Relaxed structures: Fm-3m NaCl(100) on Pnma SrZnO2(001)

6 cells of NaCl(100) on 5 of SrZnO2(001), with [03-1] along [120]; the film is strained by +4.1% and +0.3% in the plane and −0.6% along its normal. The learned potential PET-MAD placed the film on the substrate, for up to three pairs of terminations. DFT then relaxed up to 6 Å on each side of the interface, with the rest of the substrate held and the rest of the film rigid, and the same atoms of each slab alone.

The interface (42 Cl, 42 Na, 80 O, 40 Sr and 40 Zn atoms), relaxed in r2SCAN+rVV10:
244
Lattice="-6.6658 5.7911 0 -9.9988 -5.7911 0 0 0 53.76" pbc="T T F"
O -14.164 -1.383 6.802
O -10.831 -1.383 6.802
O -7.498 -1.383 6.802
O -4.165 -1.383 6.802
O -7.498 4.408 6.802
Zn -12.498 -1.854 7.5
Zn -9.165 -1.854 7.5
Zn -5.832 -1.854 7.5
Zn -9.165 3.937 7.5
Zn -5.832 3.937 7.5
Sr -10.832 -4.907 7.755
Sr -14.165 0.884 7.755
Sr -10.832 0.884 7.755
Sr -7.499 0.884 7.755
Sr -4.166 0.884 7.755
O -12.499 -3.349 8.801
O -9.166 -3.349 8.801
O -5.834 -3.349 8.801
O -9.166 2.442 8.801
O -5.834 2.442 8.801
O -15.833 -0.368 9.125
O -12.5 -0.368 9.125
O -9.167 -0.368 9.125
O -5.834 -0.368 9.125
O -2.501 -0.368 9.125
Sr -14.165 -1.889 10.239
Sr -10.832 -1.889 10.239
Sr -7.499 -1.889 10.239
Sr -4.166 -1.889 10.239
Sr -7.499 3.903 10.239
Zn -9.165 -4.686 10.362
Zn -12.497 1.105 10.362
Zn -9.165 1.105 10.362
Zn -5.832 1.105 10.362
Zn -2.499 1.105 10.362
O -10.831 -4.298 11.339
O -7.498 -4.298 11.339
O -10.831 1.493 11.339
O -7.498 1.493 11.339
O -4.165 1.493 11.339
O -12.498 -1.505 12.226
O -9.165 -1.505 12.226
O -5.833 -1.505 12.226
O -9.165 4.286 12.226
O -5.833 4.286 12.226
Zn -14.165 -1.185 13.243
Zn -10.832 -1.185 13.243
Zn -7.499 -1.185 13.243
Zn -4.166 -1.185 13.243
Zn -7.499 4.606 13.243
Sr -9.165 -4.008 13.258
Sr -12.498 1.783 13.258
Sr -9.165 1.783 13.258
Sr -5.833 1.783 13.258
Sr -2.5 1.783 13.258
O -14.165 0.29 14.513
O -10.832 0.29 14.513
O -7.499 0.29 14.513
O -4.166 0.29 14.513
O -0.833 0.29 14.513
O -10.832 -2.606 14.685
O -7.499 -2.606 14.685
O -10.832 3.185 14.685
O -7.499 3.185 14.685
O -4.166 3.185 14.685
Sr -12.498 -1.112 15.94
Sr -9.165 -1.112 15.94
Sr -5.833 -1.112 15.94
Sr -2.5 -1.112 15.94
Sr -5.833 4.679 15.94
Zn -10.832 -4.08 15.955
Zn -7.499 -4.08 15.955
Zn -10.832 1.711 15.955
Zn -7.499 1.711 15.955
Zn -4.166 1.711 15.955
O -9.165 -4.4 16.972
O -12.498 1.391 16.972
O -9.165 1.391 16.972
O -5.833 1.391 16.972
O -2.5 1.391 16.972
O -14.165 -1.391 17.885
O -10.832 -1.391 17.885
O -7.499 -1.391 17.885
O -4.166 -1.391 17.885
O -7.499 4.4 17.885
Sr -10.832 -4.679 18.917
Zn -12.498 -1.711 18.902
Zn -9.165 -1.711 18.902
Zn -5.833 -1.711 18.902
Sr -14.165 1.112 18.917
Sr -10.832 1.112 18.917
Sr -7.499 1.112 18.917
Sr -4.166 1.112 18.917
Zn -9.165 4.08 18.902
Zn -5.833 4.08 18.902
O -12.498 -3.185 20.172
O -9.165 -3.185 20.172
O -5.833 -3.185 20.172
O -9.165 2.606 20.172
O -5.833 2.606 20.172
O -15.831 -0.29 20.344
O -12.498 -0.29 20.344
O -9.165 -0.29 20.344
O -5.833 -0.29 20.344
O -2.5 -0.29 20.344
Zn -9.165 -4.606 21.614
Sr -14.165 -1.783 21.599
Sr -10.832 -1.783 21.599
Sr -7.499 -1.783 21.599
Sr -4.166 -1.783 21.599
Zn -12.498 1.185 21.614
Zn -9.165 1.185 21.614
Zn -5.833 1.185 21.614
Zn -2.5 1.185 21.614
Sr -7.499 4.008 21.599
O -10.832 -4.286 22.631
O -7.499 -4.286 22.631
O -10.832 1.505 22.631
O -7.499 1.505 22.631
O -4.166 1.505 22.631
O -12.55 -1.469 23.527
O -9.195 -1.451 23.502
O -5.82 -1.472 23.477
O -9.128 4.289 23.533
O -5.801 4.266 23.558
Zn -10.871 -1.106 24.496
Zn -7.494 -1.089 24.464
Zn -4.158 -1.122 24.481
Zn -7.47 4.665 24.518
Sr -9.181 -3.901 24.571
Zn -14.169 -1.128 24.579
Sr -9.154 1.826 24.6
Sr -5.802 1.815 24.613
Sr -2.492 1.84 24.591
Sr -12.522 1.876 24.586
O -7.472 0.331 25.762
O -4.11 0.313 25.752
O -0.73 0.325 25.802
O -10.889 0.353 25.779
O -7.503 -2.481 25.877
O -14.251 0.342 25.89
O -10.837 3.272 25.944
O -10.971 -2.47 25.954
O -7.423 3.251 26.028
O -4.128 3.289 26.18
Sr -2.497 -1.177 27.141
Sr -9.167 -1.008 27.142
Sr -5.83 -1.096 27.175
Sr -12.489 -0.837 27.177
Sr -5.865 4.7 27.159
Zn -10.875 -3.967 27.273
Zn -7.66 -3.865 27.297
Zn -4.02 1.647 27.35
Zn -7.394 1.708 27.327
Zn -10.861 1.813 27.284
O -9.157 1.452 27.979
O -12.602 1.699 28.012
O -9.29 -3.338 28.091
O -2.361 1.018 28.1
O -5.726 1.199 28.064
Cl -6.913 3.625 29.823
Cl -4 -1.656 29.85
Cl -7.657 -0.975 29.978
Cl -11.524 -0.381 30.104
Na -6.301 -3.541 30.156
Na -9.982 -2.639 30.209
Na -1.655 0.139 30.224
Na -5.395 0.847 30.225
Na -9.18 1.584 30.154
Cl -8.732 -4.908 30.583
Na -14.193 -1.32 30.723
Cl -3.08 2.237 30.706
Cl -9.174 1.582 32.928
Cl -6.296 -3.293 33.006
Na -3.933 -1.762 32.994
Na -7.774 -0.901 32.979
Cl -5.42 0.615 33.05
Cl -10.215 -2.311 33.099
Cl -1.48 -0.365 33.083
Na -11.624 0.048 33.05
Na -6.739 3.075 33.107
Na -8.896 -4.712 33.203
Cl -14.208 -1.32 33.301
Na -2.797 2.061 33.252
Cl -8.909 -4.71 35.883
Na -6.41 -3.262 35.883
Na -10.298 -2.297 35.883
Cl -3.91 -1.814 35.883
Na -14.186 -1.332 35.883
Cl -7.798 -0.849 35.883
Na -1.41 -0.367 35.883
Cl -11.687 0.116 35.883
Na -5.299 0.599 35.883
Na -9.187 1.564 35.883
Cl -2.799 2.046 35.883
Cl -6.687 3.012 35.883
Na -8.909 -4.71 38.641
Cl -6.41 -3.262 38.641
Cl -10.298 -2.297 38.641
Na -3.91 -1.814 38.641
Cl -14.186 -1.332 38.641
Na -7.798 -0.849 38.641
Cl -1.41 -0.367 38.641
Na -11.687 0.116 38.641
Cl -5.299 0.599 38.641
Cl -9.187 1.564 38.641
Na -2.799 2.046 38.641
Na -6.687 3.012 38.641
Cl -8.909 -4.71 41.399
Na -6.41 -3.262 41.399
Na -10.298 -2.297 41.399
Cl -3.91 -1.814 41.399
Na -14.186 -1.332 41.399
Cl -7.798 -0.849 41.399
Na -1.41 -0.367 41.399
Cl -11.687 0.116 41.399
Na -5.299 0.599 41.399
Na -9.187 1.564 41.399
Cl -2.799 2.046 41.399
Cl -6.687 3.012 41.399
Cl -6.411 -3.263 44.146
Cl -10.3 -2.298 44.146
Cl -14.188 -1.333 44.146
Cl -1.412 -0.368 44.146
Cl -5.3 0.598 44.146
Cl -9.189 1.563 44.146
Na -8.897 -4.702 44.178
Na -3.898 -1.807 44.178
Na -7.786 -0.842 44.178
Na -11.675 0.123 44.178
Na -2.787 2.054 44.178
Na -6.675 3.019 44.178
Na -6.407 -3.261 46.865
Na -10.295 -2.296 46.865
Na -14.184 -1.33 46.865
Na -1.408 -0.365 46.865
Na -5.296 0.6 46.865
Na -9.184 1.565 46.865
Cl -8.908 -4.71 46.967
Cl -3.909 -1.815 46.967
Cl -7.797 -0.85 46.967
Cl -11.685 0.115 46.967
Cl -2.798 2.046 46.967
Cl -6.686 3.011 46.967

The strained slab of Fm-3m NaCl(100) alone (42 Cl and 42 Na atoms), relaxed in r2SCAN+rVV10:
84
Lattice="-6.6658 5.7911 0 -9.9988 -5.7911 0 0 0 30.24" pbc="T T F"
Cl -8.91 -4.725 6.798
Cl -3.909 -1.82 6.799
Cl -7.796 -0.863 6.797
Cl -11.68 0.107 6.798
Cl -2.793 2.041 6.798
Cl -6.687 3.001 6.794
Na -6.401 -3.271 6.897
Na -10.286 -2.309 6.901
Na -14.179 -1.342 6.909
Na -1.412 -0.37 6.9
Na -5.296 0.591 6.898
Na -9.182 1.555 6.897
Na -8.905 -4.719 9.582
Cl -6.408 -3.272 9.614
Cl -10.296 -2.307 9.616
Na -3.908 -1.825 9.578
Cl -14.185 -1.343 9.616
Na -7.794 -0.859 9.578
Cl -1.409 -0.378 9.616
Na -11.68 0.108 9.577
Cl -5.296 0.588 9.613
Cl -9.184 1.554 9.614
Na -2.798 2.036 9.583
Na -6.69 3 9.577
Cl -8.908 -4.721 12.362
Na -6.409 -3.273 12.362
Na -10.297 -2.308 12.362
Cl -3.909 -1.825 12.362
Na -14.186 -1.342 12.362
Cl -7.797 -0.86 12.362
Na -1.409 -0.377 12.362
Cl -11.686 0.105 12.362
Na -5.298 0.588 12.362
Na -9.186 1.553 12.362
Cl -2.798 2.036 12.362
Cl -6.687 3.001 12.362
Na -8.908 -4.721 15.12
Cl -6.409 -3.273 15.12
Cl -10.297 -2.308 15.12
Na -3.909 -1.825 15.12
Cl -14.186 -1.342 15.12
Na -7.797 -0.86 15.12
Cl -1.409 -0.377 15.12
Na -11.686 0.105 15.12
Cl -5.298 0.588 15.12
Cl -9.186 1.553 15.12
Na -2.798 2.036 15.12
Na -6.687 3.001 15.12
Cl -8.908 -4.721 17.878
Na -6.409 -3.273 17.878
Na -10.297 -2.308 17.878
Cl -3.909 -1.825 17.878
Na -14.186 -1.342 17.878
Cl -7.797 -0.86 17.878
Na -1.409 -0.377 17.878
Cl -11.686 0.105 17.878
Na -5.298 0.588 17.878
Na -9.186 1.553 17.878
Cl -2.798 2.036 17.878
Cl -6.687 3.001 17.878
Cl -6.411 -3.274 20.625
Cl -10.299 -2.309 20.625
Cl -14.188 -1.344 20.625
Cl -1.411 -0.378 20.625
Cl -5.3 0.587 20.625
Cl -9.188 1.552 20.625
Na -8.896 -4.713 20.656
Na -3.897 -1.817 20.656
Na -7.785 -0.852 20.656
Na -11.674 0.113 20.656
Na -2.786 2.043 20.656
Na -6.675 3.008 20.656
Na -6.406 -3.271 23.344
Na -10.295 -2.306 23.344
Na -14.183 -1.341 23.344
Na -1.407 -0.376 23.344
Na -5.295 0.589 23.344
Na -9.184 1.554 23.344
Cl -8.907 -4.721 23.446
Cl -3.908 -1.825 23.446
Cl -7.796 -0.86 23.446
Cl -11.685 0.105 23.446
Cl -2.797 2.035 23.446
Cl -6.685 3 23.446
